Relaxed crystal structures

Ag3SBr (Cmcm), relaxed in r2SCANh:
{"group": "Cmcm", "cell": {"a": 9.632, "b": 9.614, "c": 9.775}, "sites": [["Ag", "8e", 0.1768, 0, 0], ["Ag", "8f", 0, 0.2981, -0.0455], ["Ag", "8g", 0.2148, 0.276, 0.25], ["S", "8d", 0.25, 0.25, 0], ["Br", "4c", 0, 0.4926, 0.25], ["Br", "4c", 0, 1.0067, 0.25]]}

Ag23S8Br8Cl (Pm), relaxed in r2SCANh:
{"group": "Pm", "cell": {"a": 9.598, "b": 10.332, "c": 8.925, "beta": 88.04}, "sites": [["Cl", "1a", 0.2534, 0, 0.2371], ["Ag", "2c", 0.0013, 0.2588, 0.166], ["Ag", "2c", -0.0084, 0.2121, 0.7977], ["Ag", "2c", 0.4974, 0.2073, 0.6818], ["Ag", "2c", 0.4893, 0.2857, 0.3295], ["Ag", "2c", 0.7378, 0.2941, -0.001], ["Ag", "2c", 0.4225, 0.2241, 0.0118], ["Ag", "2c", 0.2294, 0.2193, 0.5181], ["Ag", "2c", 0.9091, 0.2841, 0.49], ["Ag", "1a", 0.2463, 0, 0.785], ["Ag", "1a", 0.7523, 0, 0.7377], ["Ag", "1a", 0.7623, 0, 0.261], ["Ag", "1b", 0.7458, 0.5, 0.2683], ["Ag", "1b", 0.7343, 0.5, 0.7303], ["Ag", "1b", 0.2547, 0.5, 0.7649], ["Ag", "1b", 0.238, 0.5, 0.2265], ["S", "2c", 0.2476, 0.2306, 0.2463], ["S", "2c", 0.746, 0.2659, 0.2678], ["S", "2c", 0.25, 0.2358, 0.7875], ["S", "2c", 0.7472, 0.2672, 0.7302], ["Br", "1a", 0.5688, 0, -0.0035], ["Br", "1a", 0.9677, 0, 0.5092], ["Br", "1a", -0.038, 0, 0.0144], ["Br", "1a", 0.5437, 0, 0.485], ["Br", "1b", 0.4634, 0.5, 0.0159], ["Br", "1b", 0.0751, 0.5, 0.4916], ["Br", "1b", 1.0357, 0.5, -0.0043], ["Br", "1b", 0.474, 0.5, 0.5298]]}

Ag23InS8Br8 (C2), relaxed in r2SCANh:
{"group": "I2", "cell": {"a": 19.796, "b": 9.52, "c": 9.496, "beta": 89.68}, "sites": [["In", "2a", 0, 0.0572, 0], ["Ag", "2a", 0, 0.688, 0], ["Ag", "2b", 0.5, 0.2493, 0], ["Ag", "2b", 0.5, 0.7934, 0], ["Ag", "4c", -0.0242, 0.037, 0.3412], ["Ag", "4c", 0.0169, 0.5302, 0.2741], ["Ag", "4c", 0.1427, 0.2018, 0.2368], ["Ag", "4c", 0.1058, 0.7851, 0.2398], ["Ag", "4c", 0.1473, 0.6997, 0.7526], ["Ag", "4c", 0.1044, 0.285, 0.7858], ["Ag", "4c", 0.2484, 0.2172, -0.0183], ["Ag", "4c", 0.2763, 0.8269, 0.035], ["Ag", "4c", 0.2298, -0.0303, 0.7093], ["Ag", "4c", 0.2743, -0.0407, 0.3169], ["S", "4c", 0.0207, 0.2691, 0.2442], ["S", "4c", -0.0226, 0.7829, 0.2463], ["S", "4c", 0.2706, 0.2132, 0.2376], ["S", "4c", 0.2248, 0.2326, 0.7264], ["Br", "4c", 0.1304, -0.0052, 0.4754], ["Br", "4c", 0.1203, 0.5095, 0.9891], ["Br", "4c", 0.1487, -0.0296, 0.0099], ["Br", "4c", 0.1192, 0.5077, 0.5184]]}

Ag3SBr (C2), no spin, relaxed in r2SCANh:
{"group": "I2", "cell": {"a": 19.663, "b": 9.567, "c": 9.393, "beta": 91.36}, "sites": [["Ag", "2a", 0, 0.0707, 0], ["Ag", "2a", 0, 0.5571, 0], ["Ag", "2b", 0.5, 0.1559, 0], ["Ag", "2b", 0.5, 0.6473, 0], ["Ag", "4c", -0.0281, -0.0732, 0.2819], ["Ag", "4c", 0.0247, 0.4263, 0.2942], ["Ag", "4c", 0.148, 0.1038, 0.2762], ["Ag", "4c", 0.1024, 0.6924, 0.2218], ["Ag", "4c", 0.148, 0.6076, 0.7743], ["Ag", "4c", 0.1032, 0.1975, 0.7569], ["Ag", "4c", 0.2517, 0.115, -0.0006], ["Ag", "4c", 0.2504, 0.7441, 0.0015], ["Ag", "4c", 0.2286, -0.1363, 0.6993], ["Ag", "4c", 0.271, -0.1383, 0.3042], ["S", "4c", 0.0245, 0.1672, 0.2476], ["S", "4c", -0.0239, 0.6666, 0.2433], ["S", "4c", 0.2743, 0.122, 0.2595], ["S", "4c", 0.2259, 0.1236, 0.7406], ["Br", "4c", 0.1244, -0.1129, 0.4852], ["Br", "4c", 0.1216, 0.3922, 0.9878], ["Br", "4c", 0.1247, -0.0941, 0.0118], ["Br", "4c", 0.1278, 0.4018, 0.5164]]}

Ag24PdS7Br8 (P-1), relaxed in r2SCANh:
{"group": "P-1", "cell": {"a": 9.547, "b": 9.708, "c": 9.778, "alpha": 89.7, "beta": 89.64, "gamma": 89.77}, "sites": [["Pd", "1a", 0, 0, 0], ["S", "1b", 0, 0, 0.5], ["S", "1c", 0, 0.5, 0], ["S", "1d", 0.5, 0, 0], ["S", "1e", 0.5, 0.5, 0], ["S", "1f", 0.5, 0, 0.5], ["S", "1g", 0, 0.5, 0.5], ["S", "1h", 0.5, 0.5, 0.5], ["Ag", "2i", 0.0985, 0.2543, 0.0133], ["Ag", "2i", 0.4533, 0.2497, -0.0213], ["Ag", "2i", 0.0356, 0.2499, 0.4694], ["Ag", "2i", 0.4529, 0.2503, 0.5172], ["Ag", "2i", 0.2526, -0.0087, 0.1065], ["Ag", "2i", 0.25, -0.0364, 0.4332], ["Ag", "2i", 0.2481, 0.5779, -0.0184], ["Ag", "2i", 0.2496, 0.5803, 0.5229], ["Ag", "2i", -0.0848, -0.0104, 0.2556], ["Ag", "2i", 0.5437, 0.0299, 0.2487], ["Ag", "2i", 0.4639, 0.494, 0.2503], ["Ag", "2i", -0.0055, 0.542, 0.2494], ["Br", "2i", 0.7488, 0.2427, 0.2503], ["Br", "2i", 0.2476, 0.7369, 0.2479], ["Br", "2i", 0.7463, 0.7491, 0.252], ["Br", "2i", 0.2558, 0.2542, 0.2588]]}

Ag24TeS7Br8 (P-1), no spin, relaxed in r2SCANh:
{"group": "P-1", "cell": {"a": 9.711, "b": 9.691, "c": 9.808, "alpha": 90.67, "beta": 89.68, "gamma": 90.09}, "sites": [["Te", "1a", 0, 0, 0], ["S", "1b", 0, 0, 0.5], ["S", "1c", 0, 0.5, 0], ["S", "1d", 0.5, 0, 0], ["S", "1e", 0.5, 0.5, 0], ["S", "1f", 0.5, 0, 0.5], ["S", "1g", 0, 0.5, 0.5], ["S", "1h", 0.5, 0.5, 0.5], ["Ag", "2i", 0.0978, 0.2637, 0.0386], ["Ag", "2i", 0.4431, 0.2492, -0.0293], ["Ag", "2i", 0.0428, 0.2494, 0.4649], ["Ag", "2i", 0.4622, 0.2503, 0.5411], ["Ag", "2i", 0.2623, -0.0938, 0.042], ["Ag", "2i", 0.2498, -0.0404, 0.4543], ["Ag", "2i", 0.2497, 0.5552, -0.0279], ["Ag", "2i", 0.2496, 0.5416, 0.5354], ["Ag", "2i", -0.1017, 0.0055, 0.263], ["Ag", "2i", 0.5047, 0.0523, 0.2502], ["Ag", "2i", 0.4525, 0.4906, 0.2497], ["Ag", "2i", -0.0009, 0.554, 0.2502], ["Br", "2i", 0.7356, 0.2525, 0.2495], ["Br", "2i", 0.2491, 0.7316, 0.2611], ["Br", "2i", 0.7496, 0.7472, 0.2508], ["Br", "2i", 0.2655, 0.2517, 0.2631]]}

Ag23CuS8Br8 (Cm), relaxed in r2SCANh:
{"group": "Im", "cell": {"a": 19.61, "b": 9.23, "c": 9.785, "beta": 89.58}, "sites": [["Cu", "2a", 0.0088, 0, 0.2286], ["Ag", "2a", 0.0063, 0, 0.6732], ["Ag", "2a", 0.262, 0, 0.7567], ["Ag", "2a", 0.2394, 0, 0.0977], ["Ag", "2a", 0.5444, 0, 0.1559], ["Ag", "2a", 0.5058, 0, 0.6361], ["Ag", "2a", 0.7574, 0, 0.7663], ["Ag", "2a", 0.7069, 0, 0.1401], ["Ag", "4b", -0.0142, 0.2118, -0.0098], ["Ag", "4b", 0.244, 0.3174, 0.0076], ["Ag", "4b", 0.4628, 0.2424, -0.0109], ["Ag", "4b", 0.7484, 0.275, 0.0036], ["Ag", "4b", 0.1307, 0.1721, 0.2815], ["Ag", "4b", 0.3814, 0.3338, 0.7353], ["Ag", "4b", 0.6283, 0.2418, 0.2779], ["Ag", "4b", 0.8788, 0.323, 0.7756], ["S", "4b", 0.0073, 0.2344, 0.2441], ["S", "4b", 0.2553, 0.2306, 0.25], ["S", "4b", 0.501, 0.2406, 0.2393], ["S", "4b", 0.757, 0.2308, 0.2539], ["Br", "2a", 0.1342, 0, 0.5264], ["Br", "2a", 0.3772, 0, 0.5217], ["Br", "2a", 0.625, 0, 0.4931], ["Br", "2a", 0.8713, 0, 0.5056], ["Br", "2a", 0.1209, 0, -0.0431], ["Br", "2a", 0.3733, 0, 0.9754], ["Br", "2a", 0.6211, 0, -0.0733], ["Br", "2a", 0.8719, 0, 0.9722]]}

Ag3SBr (Cm), no spin, relaxed in r2SCANh:
{"group": "Im", "cell": {"a": 13.591, "b": 9.386, "c": 9.815, "beta": 45.35}, "sites": [["Ag", "2a", 0.0443, 0, 0.7068], ["Ag", "2a", 0.1215, 0, 0.0324], ["Ag", "2a", 0.5088, 0, 0.7286], ["Ag", "2a", 0.6576, 0, 0.0479], ["Ag", "4b", 0.0111, 0.1716, 0.4698], ["Ag", "4b", 0.2495, 0.2907, 0.9267], ["Ag", "4b", 0.2763, 0.2089, 0.3838], ["Ag", "4b", 0.4993, 0.2552, 0.4766], ["S", "4b", 0.0039, 0.2363, 0.227], ["S", "4b", 0.0273, 0.2594, 0.698], ["Br", "2a", 0.2778, 0, 0.1703], ["Br", "2a", 0.3039, 0, 0.6462], ["Br", "2a", 0.7643, 0, 0.6862], ["Br", "2a", 0.7785, 0, 0.1846]]}

Ag24OS7Br8 (P-1), relaxed in r2SCANh:
{"group": "P-1", "cell": {"a": 9.468, "b": 9.642, "c": 9.639, "alpha": 89.37, "beta": 89.78, "gamma": 90.19}, "sites": [["O", "1a", 0, 0, 0], ["S", "1b", 0, 0, 0.5], ["S", "1c", 0, 0.5, 0], ["S", "1d", 0.5, 0, 0], ["S", "1e", 0.5, 0.5, 0], ["S", "1f", 0.5, 0, 0.5], ["S", "1g", 0, 0.5, 0.5], ["S", "1h", 0.5, 0.5, 0.5], ["Ag", "2i", 0.0019, 0.2389, 0.0048], ["Ag", "2i", 0.5101, 0.2508, -0.0519], ["Ag", "2i", 0.0649, 0.2499, 0.5032], ["Ag", "2i", 0.4573, 0.249, 0.5471], ["Ag", "2i", 0.2378, 0.004, 0.0001], ["Ag", "2i", 0.2494, -0.0846, 0.4814], ["Ag", "2i", 0.2505, 0.4975, -0.0921], ["Ag", "2i", 0.2499, 0.5783, 0.5382], ["Ag", "2i", -0.0022, -0.0014, 0.239], ["Ag", "2i", 0.4864, 0.0639, 0.2496], ["Ag", "2i", 0.4428, 0.4664, 0.2505], ["Ag", "2i", 0.0508, 0.5078, 0.2493], ["Br", "2i", 0.7568, 0.2349, 0.2395], ["Br", "2i", 0.2409, 0.7521, 0.2382], ["Br", "2i", 0.758, 0.7597, 0.244], ["Br", "2i", 0.2395, 0.2452, 0.2448]]}

Ag24OS7Br8 (P-1), relaxed in r2SCANh:
{"group": "P-1", "cell": {"a": 9.606, "b": 9.572, "c": 11.665, "alpha": 65.48, "beta": 66.5, "gamma": 91.2}, "sites": [["O", "1a", 0, 0, 0], ["S", "1c", 0, 0.5, 0], ["S", "1d", 0.5, 0, 0], ["S", "1e", 0.5, 0.5, 0], ["S", "2i", 0.7391, 0.7082, 0.5031], ["S", "2i", 0.246, 0.7708, 0.5139], ["Ag", "2i", 0.0002, 0.2357, 0.0056], ["Ag", "2i", 0.5362, 0.2857, -0.0696], ["Ag", "2i", 0.7356, -0.0305, 0.4933], ["Ag", "2i", 0.6742, 0.4052, 0.6044], ["Ag", "2i", 0.2351, -0.0018, 0.0062], ["Ag", "2i", 0.2776, 0.5437, -0.055], ["Ag", "2i", 0.0032, 0.761, 0.4848], ["Ag", "2i", 0.4498, 0.7149, 0.6097], ["Ag", "2i", 0.8689, 0.8615, 0.24], ["Ag", "2i", 0.3805, 0.9413, 0.253], ["Ag", "2i", 0.304, 0.3255, 0.2556], ["Ag", "2i", 0.9877, 0.392, 0.2436], ["Br", "2i", 0.65, 0.1119, 0.2363], ["Br", "2i", 0.1231, 0.6475, 0.2488], ["Br", "2i", 0.6441, 0.6271, 0.2397], ["Br", "2i", 0.1173, 0.1104, 0.2367]]}

Ag24PoS7Br8 (P-1), relaxed in r2SCANh:
{"group": "P-1", "cell": {"a": 9.76, "b": 9.738, "c": 9.79, "alpha": 90.5, "beta": 89.37, "gamma": 90.34}, "sites": [["Po", "1a", 0, 0, 0], ["S", "1b", 0, 0, 0.5], ["S", "1c", 0, 0.5, 0], ["S", "1d", 0.5, 0, 0], ["S", "1e", 0.5, 0.5, 0], ["S", "1f", 0.5, 0, 0.5], ["S", "1g", 0, 0.5, 0.5], ["S", "1h", 0.5, 0.5, 0.5], ["Ag", "2i", 0.1118, 0.2693, 0.0325], ["Ag", "2i", 0.4515, 0.2489, -0.0332], ["Ag", "2i", 0.032, 0.2496, 0.4696], ["Ag", "2i", 0.473, 0.2501, 0.542], ["Ag", "2i", 0.2654, -0.0356, 0.106], ["Ag", "2i", 0.2499, -0.0288, 0.443], ["Ag", "2i", 0.2497, 0.558, -0.0133], ["Ag", "2i", 0.2497, 0.5464, 0.5271], ["Ag", "2i", -0.1179, 0.0106, 0.2686], ["Ag", "2i", 0.5358, 0.0474, 0.2497], ["Ag", "2i", 0.4673, 0.4728, 0.2498], ["Ag", "2i", -0.0062, 0.5534, 0.2498], ["Br", "2i", 0.7373, 0.26, 0.2484], ["Br", "2i", 0.2539, 0.7303, 0.2624], ["Br", "2i", 0.7452, 0.7483, 0.2523], ["Br", "2i", 0.2643, 0.2458, 0.2676]]}
